Relaxed point defects in CaSc2Se4 (P2/m)

Each is one defect in a periodic cell, named by the atoms that it adds and removes. Nearby atoms may have rearranged, and its site needn't be the most stable one. Unless it was free, the lattice is the bulk crystal's, which may come from another functional.

One interstitial H atom (Ca8HSc16Se32, charge +1), loosely relaxed in r2SCAN+rVV10:
57
Lattice="-4.5144 7.8415 -6.7291 -4.5144 -7.8415 -6.7291 -13.2889 0 0.0128" pbc="T T T"
Se -14.479 -1.974 -11.654
Se -14.48 1.938 -11.654
Se -7.864 -1.995 -11.626
Se -17.85 -0.02 -11.632
Se -7.868 1.953 -11.623
Se -11.108 -0.019 -11.439
Sc -19.96 -0.021 -10.171
Sc -10.126 -2.151 -10.105
Sc -16.723 -1.986 -10.093
Sc -13.41 -0.018 -10.094
Sc -16.723 1.946 -10.092
Sc -10.128 2.112 -10.102
Sc -20.054 3.913 -10.082
Se -8.962 -3.972 -8.572
Se -15.607 -3.942 -8.597
Se -15.589 -0.02 -8.595
Se -8.976 -0.041 -8.565
Se -15.61 3.903 -8.594
Se -8.963 3.937 -8.573
Se -18.99 -1.961 -8.545
Se -12.352 -2.014 -8.55
Se -18.989 1.92 -8.545
Se -12.352 1.979 -8.55
H -8.211 -0.065 -7.31
Ca -11.19 -3.965 -6.731
Ca -17.786 -3.928 -6.734
Ca -17.764 -0.021 -6.731
Ca -11.308 -0.018 -6.715
Ca -17.79 3.888 -6.732
Ca -11.188 3.926 -6.729
Ca -4.516 7.821 -6.714
Se -10.016 -1.969 -4.95
Se -13.361 -3.943 -4.855
Se -6.729 -3.916 -4.902
Se -3.339 -1.975 -4.916
Se -6.726 -0.019 -4.911
Se -10.016 1.931 -4.946
Se -3.34 1.937 -4.918
Se -13.361 3.904 -4.856
Se -6.727 3.872 -4.905
Se -13.399 -0.021 -4.846
Sc -8.934 -3.911 -3.375
Sc -12.244 -1.973 -3.352
Sc -5.594 -1.96 -3.382
Sc -8.941 -0.02 -3.38
Sc -12.246 1.934 -3.353
Sc -5.591 1.924 -3.379
Sc -15.539 3.888 -3.354
Sc -8.927 3.875 -3.378
Sc -2.268 -0.018 -3.35
Se -11.104 -0.018 -1.854
Se -4.469 -0.02 -1.88
Se -14.478 -1.981 -1.782
Se -7.84 -1.961 -1.833
Se -14.477 1.942 -1.78
Se -7.84 1.922 -1.834
Ca -6.635 -0.018 -0.018

One interstitial H atom (Ca16HSc32Se64, charge -1), relaxed in r2SCAN+rVV10:
113
Lattice="13.2889 -7.8415 -0.0128 -13.2889 -7.8415 0.0128 4.2601 -7.8415 -13.471" pbc="T T T"
Ca 4.293 -11.79 -13.456
Ca -8.996 -15.653 -13.445
Se -1.217 -17.644 -11.667
Se 5.434 -17.642 -11.696
Se -7.848 -13.702 -11.65
Se -1.209 -13.723 -11.667
Se 5.44 -13.743 -11.664
Se 12.08 -13.722 -11.681
Se -1.199 -9.802 -11.667
Se 2.046 -19.606 -11.618
Se -4.596 -15.678 -11.61
Se 2.047 -15.681 -11.617
Se 8.708 -15.692 -11.641
Se -4.577 -11.75 -11.627
Se 2.062 -11.771 -11.6
Se 8.693 -11.767 -11.622
Se 5.442 -9.801 -11.642
Se 2.062 -7.831 -11.6
Sc 3.193 -21.556 -10.108
Sc 6.524 -19.583 -10.133
Sc 3.194 -17.644 -10.131
Sc 9.844 -17.64 -10.124
Sc -6.781 -15.675 -10.097
Sc -0.141 -15.686 -10.107
Sc 6.521 -15.702 -10.131
Sc 13.158 -15.681 -10.123
Sc -3.457 -13.711 -10.116
Sc 3.192 -13.729 -10.108
Sc 9.832 -13.734 -10.129
Sc -0.131 -11.763 -10.11
Sc 6.506 -11.771 -10.11
Sc 13.149 -11.763 -10.12
Sc 3.188 -9.802 -10.103
Sc 9.827 -9.802 -10.121
Se 4.34 -19.59 -8.619
Se 0.953 -17.644 -8.562
Se 7.603 -17.643 -8.562
Se -2.335 -15.677 -8.608
Se 4.336 -15.697 -8.619
Se 10.97 -15.682 -8.612
Se -5.703 -13.697 -8.56
Se 0.945 -13.728 -8.556
Se 7.587 -13.745 -8.573
Se 14.234 -13.719 -8.569
Se -2.32 -11.761 -8.601
Se 4.321 -11.768 -8.598
Se 10.953 -11.769 -8.621
Se 0.94 -9.801 -8.551
Se 7.58 -9.803 -8.571
Se 4.321 -7.835 -8.6
Ca -4.564 -15.651 -6.752
Ca 2.163 -15.688 -6.752
Ca 8.726 -11.794 -6.764
Ca -11.125 -11.761 -6.741
Ca -4.51 -11.767 -6.711
Ca 2.111 -11.765 -6.736
Ca -4.51 -7.835 -6.711
Ca 2.112 -7.84 -6.736
Se -0.063 -15.559 -4.978
Se 9.785 -9.801 -5.038
Se -0.062 -4.046 -4.973
Se -3.343 -13.757 -4.924
Se 3.308 -13.717 -4.94
Se -6.737 -11.763 -4.876
Se 6.525 -11.78 -4.901
Se -0.092 -11.745 -4.886
Se -10.07 -9.805 -4.894
Se -3.345 -9.8 -4.921
Se 3.29 -9.803 -4.937
Se -0.092 -7.863 -4.889
Se -6.736 -7.841 -4.875
Se 6.528 -7.827 -4.899
Se 3.307 -5.89 -4.939
Se -3.341 -5.847 -4.924
H 12.061 -9.81 -3.933
Sc 4.345 -15.696 -3.383
Sc 1.05 -13.715 -3.374
Sc 7.711 -13.703 -3.39
Sc -2.278 -11.801 -3.377
Sc 4.364 -11.769 -3.374
Sc 11.118 -11.531 -3.43
Sc -5.598 -9.804 -3.382
Sc 1.042 -9.804 -3.372
Sc 7.657 -9.806 -3.395
Sc 14.089 -9.802 -3.447
Sc 11.122 -8.072 -3.432
Sc -2.274 -7.8 -3.377
Sc 4.366 -7.841 -3.375
Sc 1.049 -5.898 -3.372
Sc 7.708 -5.899 -3.388
Sc 4.346 -3.915 -3.383
Se 2.139 -15.717 -1.918
Se -4.465 -11.767 -1.865
Se 2.18 -11.758 -1.859
Se 8.842 -11.735 -1.915
Se 2.184 -7.851 -1.858
Se 8.841 -7.871 -1.918
Se -4.464 -7.837 -1.867
Se 2.136 -3.89 -1.921
Se -1.195 -13.759 -1.84
Se 5.446 -13.724 -1.821
Se -7.847 -9.804 -1.811
Se -1.208 -9.802 -1.823
Se 5.433 -9.803 -1.811
Se 5.445 -5.883 -1.819
Se -1.196 -5.841 -1.839
Se -1.27 -1.961 -1.482
Ca -0.035 -11.771 -0.033
Ca 6.667 -11.761 -0.04
Ca -6.661 -7.84 -0.012
Ca -0.036 -7.831 -0.035
Ca 6.667 -7.845 -0.039
Ca 6.627 -3.924 -0.024
